Relaxed structures from a DFT study of a free-standing (10-10) film of 6 cation layers cut from wurtzite (P63mc) GaN; 2×1 cell, with 5 H2O taken up on each face per 33 Å² cell

They can include metastable forms, forms that only their symmetry keeps from distorting, and reference structures, such as a clean host or a free molecule. Many lattices were held, and may come from another functional. Learned potentials proposed many of the starting structures, and made any amorphous part.

A film (24 Ga, 20 H, 24 N and 10 O atoms), relaxed in r2SCAN+rVV10:
78
Lattice="6.3693 0 0 0 5.1883 0 0 0 37.3" pbc="T T F"
H 5.831 2.227 7.02
H 2.095 0.43 7.632
O 1.796 4.679 7.685
H 2.405 2.806 7.842
N 5.496 2.109 7.97
H 3.741 2.03 8.073
O 2.746 1.963 8.18
H 5.909 1.252 8.331
H 1.022 4.711 8.287
H 5.9 2.865 8.517
H 2.941 4.526 8.943
H 5.246 4.628 9.399
O 6.219 4.758 9.55
O 3.593 4.423 9.677
H 3.19 2.282 10.365
Ga 6.367 0.008 11.304
N 3.196 1.938 11.34
Ga 3.22 5.179 11.275
O 0.007 1.918 11.521
Ga 1.613 2.632 12.22
Ga 4.773 2.64 12.237
N 1.6 4.569 12.189
N 4.799 4.569 12.261
Ga 1.602 0.023 14.046
Ga 4.789 0.025 14.08
N 1.61 1.979 14.055
N 4.778 1.978 14.07
Ga 0.011 2.613 14.977
Ga 3.191 2.616 14.991
N 0.02 4.569 14.982
N 3.187 4.571 14.98
Ga 0.013 0.019 16.82
Ga 3.189 0.019 16.819
N 0.011 1.973 16.816
N 3.19 1.973 16.825
Ga 1.599 2.613 17.743
Ga 4.786 2.613 17.734
N 1.601 4.567 17.743
N 4.785 4.567 17.732
Ga 1.602 0.019 19.58
Ga 4.784 0.02 19.571
N 1.601 1.974 19.582
N 4.786 1.973 19.571
Ga 0.004 2.614 20.495
Ga 3.198 2.613 20.494
N 0.006 4.567 20.489
N 3.195 4.567 20.497
Ga 0.006 0.019 22.323
Ga 3.195 0.016 22.337
N 0.002 1.973 22.333
N 3.203 1.971 22.331
Ga 1.604 2.612 23.235
N 1.592 4.565 23.242
Ga 4.786 2.611 23.267
N 4.793 4.566 23.256
Ga 1.587 0.03 25.077
Ga 4.796 0.023 25.092
N 1.613 1.961 25.052
N 4.783 1.961 25.122
O 3.19 4.495 25.791
Ga 0.034 2.568 26.036
Ga 3.182 2.586 26.008
N 0.009 4.515 25.972
H 0.002 4.857 26.948
O 0.408 1.809 27.633
O 3.033 2.141 27.761
H 2.06 2.012 27.912
H 6.125 1.907 28.367
H 2.709 0.241 28.771
H 4.203 2.085 29.023
H 2.726 3.82 28.987
O 5.927 4.526 29.119
H 0.553 4.594 29.228
N 2.308 4.681 29.332
H 5.586 0.181 29.459
O 4.978 2.053 29.625
H 5.276 2.992 29.677
H 2.642 4.818 30.28

A film (24 Ga, 20 H, 24 N and 10 O atoms), relaxed in r2SCAN+rVV10:
78
Lattice="6.3693 0 0 0 5.1883 0 0 0 37.3" pbc="T T F"
H 3.732 2.282 7.019
H 1.104 0.486 7.627
O 1.403 4.735 7.68
H 0.791 2.863 7.838
N 4.069 2.165 7.969
H 5.824 2.086 8.069
O 0.451 2.019 8.176
H 3.655 1.309 8.333
H 2.177 4.767 8.282
H 3.667 2.923 8.516
H 0.257 4.583 8.937
H 4.321 4.685 9.395
O 3.348 4.814 9.546
O 5.974 4.478 9.67
H 0.006 2.337 10.359
Ga 6.345 0.044 11.269
Ga 3.197 0.061 11.301
N -0.001 1.992 11.334
O 3.187 1.97 11.518
Ga 1.581 2.685 12.217
Ga 4.791 2.692 12.231
N 1.594 4.622 12.185
N 4.767 4.622 12.255
Ga 1.59 0.075 14.042
Ga 4.774 0.076 14.075
N 1.582 2.031 14.051
N 4.785 2.03 14.065
Ga 0.001 2.667 14.988
Ga 3.182 2.664 14.971
N 0.006 4.622 14.977
N 3.174 4.62 14.976
Ga 0.002 0.067 16.817
Ga 3.178 0.066 16.814
N 0 2.021 16.821
N 3.18 2.021 16.811
Ga 1.592 2.659 17.737
Ga 4.773 2.659 17.73
N 1.591 4.613 17.738
N 4.774 4.614 17.727
Ga 1.591 0.065 19.574
Ga 4.772 0.065 19.567
N 1.591 2.019 19.576
N 4.774 2.018 19.566
Ga 3.186 2.659 20.49
Ga 6.363 2.659 20.487
N 3.184 4.613 20.493
N 6.364 4.613 20.483
Ga 3.184 0.064 22.334
Ga 6.365 0.067 22.317
N 3.192 2.02 22.327
N 6.36 2.021 22.326
Ga 1.593 2.662 23.229
N 1.581 4.615 23.238
Ga 4.776 2.661 23.261
N 4.784 4.616 23.251
N 1.6 2.013 25.047
Ga 1.575 0.082 25.074
Ga 4.785 0.076 25.086
N 4.773 2.014 25.117
O 3.179 4.549 25.785
Ga 0.022 2.622 26.034
Ga 3.17 2.639 26.002
N 6.367 4.57 25.97
H 6.36 4.914 26.945
O 0.396 1.869 27.633
O 3.022 2.2 27.757
H 2.048 2.072 27.907
H 6.113 1.972 28.366
H 2.696 0.306 28.781
H 4.191 2.153 29.019
H 2.708 3.882 28.973
O 5.911 4.597 29.123
H 0.538 4.662 29.229
N 2.292 4.74 29.33
H 5.573 0.253 29.462
O 4.965 2.124 29.622
H 5.261 3.063 29.674
H 2.627 4.862 30.281

A film (24 Ga, 20 H, 24 N and 10 O atoms), relaxed in r2SCAN+rVV10:
78
Lattice="6.3693 0 0 0 5.1883 0 0 0 38.7" pbc="T T F"
H 3.931 0.689 6.987
H 3.684 2.144 7.663
N 4.157 1.253 7.8
H 1.388 4.194 7.952
H 5.915 1.148 8.09
O 1.92 3.437 8.243
O 0.486 0.916 8.34
H 0.988 1.755 8.335
H 3.677 0.809 8.583
H 2.364 3.792 9.041
H 0.119 5.014 9.614
H 4.279 4.536 10.095
O 6.109 4.449 10.332
O 3.325 4.719 10.253
H 6.353 2.365 11.078
Ga 3.193 0.021 11.989
Ga 6.346 0.012 11.961
N 6.363 1.97 12.03
O 3.183 1.931 12.225
Ga 1.581 2.662 12.92
Ga 4.781 2.66 12.94
N 1.592 4.598 12.895
N 4.77 4.592 12.951
Ga 1.591 0.057 14.744
Ga 4.775 0.056 14.772
N 1.581 2.013 14.755
N 4.784 2.009 14.77
Ga 0.001 2.654 15.689
Ga 3.18 2.65 15.674
N 0.005 4.607 15.68
N 3.176 4.605 15.678
Ga 0.002 0.06 17.518
Ga 3.18 0.059 17.514
N 0.001 2.013 17.523
N 3.182 2.013 17.513
Ga 1.593 2.655 18.438
Ga 4.774 2.655 18.432
N 1.593 4.608 18.438
N 4.775 4.609 18.43
Ga 1.594 0.062 20.274
Ga 4.775 0.062 20.268
N 1.593 2.015 20.277
N 4.775 2.015 20.268
Ga 3.188 2.655 21.192
Ga 6.366 2.656 21.189
N 3.187 4.609 21.193
N 6.367 4.609 21.183
Ga 3.188 0.059 23.032
Ga 6.367 0.062 23.017
N 3.192 2.014 23.029
N 6.362 2.015 23.027
Ga 1.593 2.653 23.935
N 1.584 4.606 23.936
Ga 4.777 2.654 23.962
N 4.787 4.61 23.951
Ga 1.586 0.07 25.766
Ga 4.785 0.071 25.786
N 1.596 2.001 25.756
N 4.774 2.007 25.812
O 3.183 4.528 26.481
Ga 0.02 2.61 26.745
Ga 3.173 2.618 26.718
N 0.003 4.568 26.676
H 0.013 4.96 27.628
O 0.252 1.859 28.375
O 3.038 2.13 28.455
H 2.084 1.948 28.612
H 6.241 2.426 29.089
H 3.996 1.217 29.679
H 2.683 3.419 30.119
O 5.872 3.535 30.351
H 5.371 4.374 30.366
O 4.438 0.866 30.479
H 0.444 3.764 30.604
H 4.97 1.624 30.766
N 2.201 3.862 30.901
H 2.675 4.751 31.045
H 2.421 3.294 31.713

A film (24 Ga, 20 H, 24 N and 10 O atoms), relaxed in r2SCAN+rVV10:
78
Lattice="6.3693 0 0 0 5.1883 0 0 0 38.4" pbc="T T F"
H 0.723 1.537 6.979
H 3.026 1.309 7.785
O 3.959 1.004 7.941
N 1.22 1.677 7.854
H 0.995 2.624 8.144
H 0.768 1.059 8.527
H 3.817 0.323 8.621
H 4.623 2.126 8.89
O 4.902 2.803 9.582
H 4.1 3.353 9.722
H 6.03 4.064 9.695
H 2.067 4.603 9.877
O 0.275 4.748 10.054
O 3.021 4.657 10.108
H 6.229 2.228 10.954
Ga 3.123 5.166 11.848
Ga 6.343 5.15 11.804
N 6.335 1.91 11.928
O 3.128 1.875 12.093
N 4.731 4.536 12.724
Ga 1.537 2.612 12.801
Ga 4.735 2.599 12.772
N 1.55 4.541 12.794
Ga 1.544 0.007 14.618
Ga 4.731 0.004 14.585
N 1.535 1.958 14.63
N 4.733 1.959 14.611
Ga 3.138 2.598 15.529
Ga 6.316 2.6 15.542
N 3.145 4.553 15.52
N 6.313 4.554 15.523
Ga 3.14 0.006 17.36
Ga 6.316 0.007 17.361
N 3.138 1.96 17.368
N 6.317 1.959 17.375
Ga 1.544 2.601 18.284
Ga 4.726 2.601 18.292
N 1.543 4.554 18.273
N 4.728 4.554 18.284
Ga 1.542 0.006 20.112
Ga 4.729 0.006 20.12
N 1.543 1.959 20.12
N 4.728 1.96 20.13
Ga 3.132 2.6 21.042
Ga 6.325 2.6 21.044
N 3.132 4.553 21.028
N 6.322 4.553 21.036
Ga 3.131 0.005 22.862
Ga 6.323 0.002 22.874
N 3.129 1.959 22.88
N 6.33 1.958 22.884
Ga 1.546 2.598 23.818
Ga 4.729 2.6 23.785
N 1.549 4.552 23.793
N 4.719 4.551 23.773
Ga 1.55 0.004 25.632
Ga 4.721 0.017 25.603
N 4.734 1.946 25.609
N 1.546 1.941 25.68
O 6.312 4.469 26.311
N 3.15 4.503 26.476
Ga 3.158 2.555 26.6
Ga 6.308 2.571 26.556
H 3.044 4.821 27.45
O 6.207 2.064 28.296
O 3.46 2.154 28.35
H 5.252 2.009 28.528
H 0.915 0.761 28.681
H 2.846 1.47 28.709
O 1.717 0.21 28.821
H 1.438 4.722 29.514
H 0.632 2.92 29.786
H 3.951 3.656 29.875
H 4.18 0.035 30.251
O 0.772 3.603 30.464
N 4.404 4.277 30.546
H 6.209 3.908 30.618
H 3.907 4.142 31.421

A film (24 Ga, 20 H, 24 N and 10 O atoms), relaxed in r2SCAN+rVV10:
78
Lattice="6.3693 0 0 0 5.1883 0 0 0 38.4" pbc="T T F"
H 0.711 1.646 7.005
H 3.016 1.373 7.799
O 3.946 1.057 7.949
N 1.213 1.757 7.881
H 0.994 2.695 8.202
H 0.76 1.119 8.537
H 3.801 0.371 8.623
H 4.624 2.161 8.908
O 4.906 2.83 9.606
H 4.108 3.389 9.738
H 6.042 4.081 9.703
H 2.079 4.629 9.883
O 3.035 4.688 10.108
O 0.295 4.762 10.057
H 6.265 2.239 10.959
Ga 0.004 5.16 11.809
N 0 1.919 11.932
Ga 3.152 5.178 11.852
O 3.159 1.885 12.101
N 4.761 4.546 12.727
Ga 1.569 2.621 12.807
Ga 4.769 2.608 12.774
N 1.58 4.55 12.8
Ga 1.58 0.015 14.625
Ga 4.767 0.012 14.589
N 1.57 1.967 14.636
N 4.77 1.967 14.613
Ga 3.176 2.606 15.532
Ga 6.351 2.609 15.546
N 3.182 4.562 15.525
N 6.348 4.562 15.528
Ga 3.178 0.016 17.365
Ga 6.354 0.016 17.367
N 3.176 1.969 17.371
N 6.355 1.969 17.38
Ga 1.583 2.611 18.286
Ga 4.765 2.611 18.296
N 1.581 4.564 18.277
N 4.766 4.564 18.289
Ga 1.581 0.017 20.115
Ga 4.768 0.017 20.125
N 1.582 1.97 20.122
N 4.767 1.971 20.134
Ga 3.17 2.612 21.045
Ga 6.364 2.611 21.047
N 3.171 4.564 21.032
N 6.362 4.565 21.04
Ga 3.169 0.017 22.865
Ga 6.362 0.014 22.879
N 3.166 1.97 22.883
N 6.368 1.97 22.887
Ga 1.584 2.609 23.822
Ga 4.766 2.612 23.787
N 1.588 4.564 23.797
N 4.757 4.563 23.776
Ga 1.587 0.017 25.636
Ga 4.756 0.03 25.604
N 4.768 1.958 25.612
N 1.579 1.954 25.683
O 6.347 4.483 26.311
N 3.186 4.516 26.479
Ga 3.192 2.568 26.602
Ga 6.34 2.587 26.559
H 3.082 4.836 27.452
O 6.226 2.096 28.303
O 3.484 2.169 28.354
H 5.27 2.038 28.528
H 0.928 0.794 28.674
H 2.861 1.489 28.709
O 1.726 0.237 28.807
H 1.446 4.756 29.506
H 0.629 2.963 29.793
H 3.957 3.712 29.868
H 4.201 0.1 30.19
O 0.771 3.65 30.467
N 4.409 4.351 30.521
H 6.21 3.965 30.614
H 3.901 4.253 31.395

A film (24 Ga, 20 H, 24 N and 10 O atoms), relaxed in r2SCAN+rVV10:
78
Lattice="6.3693 0 0 0 5.1883 0 0 0 38.8" pbc="T T F"
H 2.227 1.099 7
N 2.163 1.051 8.01
H 1.8 0.131 8.249
H 3.11 1.114 8.38
H 1.492 2.429 8.699
O 1.26 3.312 9.135
H 5.492 2.63 9.346
O 4.798 1.982 9.525
H 2.084 3.626 9.569
H 5.312 1.17 9.725
H 0.245 4.301 9.939
H 4.152 4.471 10.204
O 6.01 4.919 10.421
O 3.221 4.501 10.491
H 3.255 2.293 11.273
Ga 3.194 0.001 12.17
Ga 6.348 0.028 12.173
N 3.188 1.951 12.243
O 6.368 1.929 12.43
Ga 1.603 2.649 13.112
Ga 4.769 2.652 13.131
N 1.574 4.584 13.075
N 4.78 4.583 13.136
Ga 1.585 0.045 14.932
N 1.602 2 14.948
Ga 4.775 0.045 14.959
N 4.768 1.998 14.964
Ga 0.001 2.636 15.866
Ga 3.182 2.64 15.882
N 0.003 4.592 15.866
N 3.174 4.595 15.865
Ga 0.001 0.047 17.703
Ga 3.18 0.047 17.704
N 0 2.001 17.706
N 3.183 2.001 17.716
Ga 1.589 2.643 18.627
Ga 4.778 2.642 18.628
N 1.59 4.596 18.624
N 4.776 4.597 18.62
Ga 1.59 0.052 20.458
Ga 4.777 0.051 20.459
N 1.59 2.005 20.464
N 4.778 2.006 20.469
Ga 0.003 2.647 21.387
Ga 3.181 2.647 21.382
N 0 4.6 21.379
N 3.182 4.6 21.371
Ga 0.001 0.052 23.218
Ga 3.18 0.055 23.204
N 0.009 2.007 23.227
N 3.177 2.009 23.222
Ga 4.776 2.65 24.128
N 1.598 4.603 24.135
N 4.767 4.602 24.117
Ga 1.595 2.648 24.161
Ga 4.768 0.069 25.947
Ga 1.598 0.056 25.974
N 1.593 1.994 26.022
N 4.781 1.998 25.952
O 6.36 4.522 26.652
N 3.197 4.556 26.82
Ga 3.205 2.608 26.943
Ga 6.354 2.625 26.899
H 3.091 4.875 27.794
O 6.25 2.127 28.641
O 3.504 2.209 28.693
H 5.295 2.067 28.871
H 0.958 0.825 29.025
H 2.889 1.525 29.053
O 1.755 0.268 29.166
H 1.468 4.787 29.862
H 0.652 2.993 30.133
H 3.97 3.703 30.236
H 4.152 0.072 30.67
O 0.791 3.673 30.814
N 4.413 4.313 30.924
H 6.227 3.974 30.973
H 3.934 4.126 31.8
